Relaxed point defects in U2Pt2Sn (P42/mnm)

Each is one defect in a periodic cell, named by the atoms that it adds and removes. Nearby atoms may have rearranged, and its site needn't be the most stable one. Unless it was free, the lattice is the bulk crystal's, which may come from another functional.

One interstitial H atom (HPt8Sn4U8), relaxed in r2SCAN with the lattice free:
21
Lattice="-0.0005 -0.0005 7.4994 7.8036 0.0154 14.9988 0.0154 7.8036 14.9988" pbc="T T T"
Pt 0.965 0.978 5.667
Pt 0.965 0.978 9.44
U 2.519 2.532 11.303
U 6.419 1.28 15.053
U 2.481 2.494 15.053
U 1.267 6.432 15.053
Pt 4.87 2.871 16.88
Pt 2.858 4.883 16.88
U 6.466 1.45 18.802
U 1.437 6.479 18.802
Pt 4.869 2.87 20.725
Pt 2.857 4.882 20.725
U 5.243 5.256 22.552
Sn 7.776 3.914 24.425
Sn 3.901 7.789 24.425
U 5.165 5.178 26.302
H 6.846 6.859 26.302
Sn 7.776 3.914 28.179
Pt 6.76 6.773 28.166
Sn 3.901 7.789 28.179
Pt 6.76 6.773 31.937
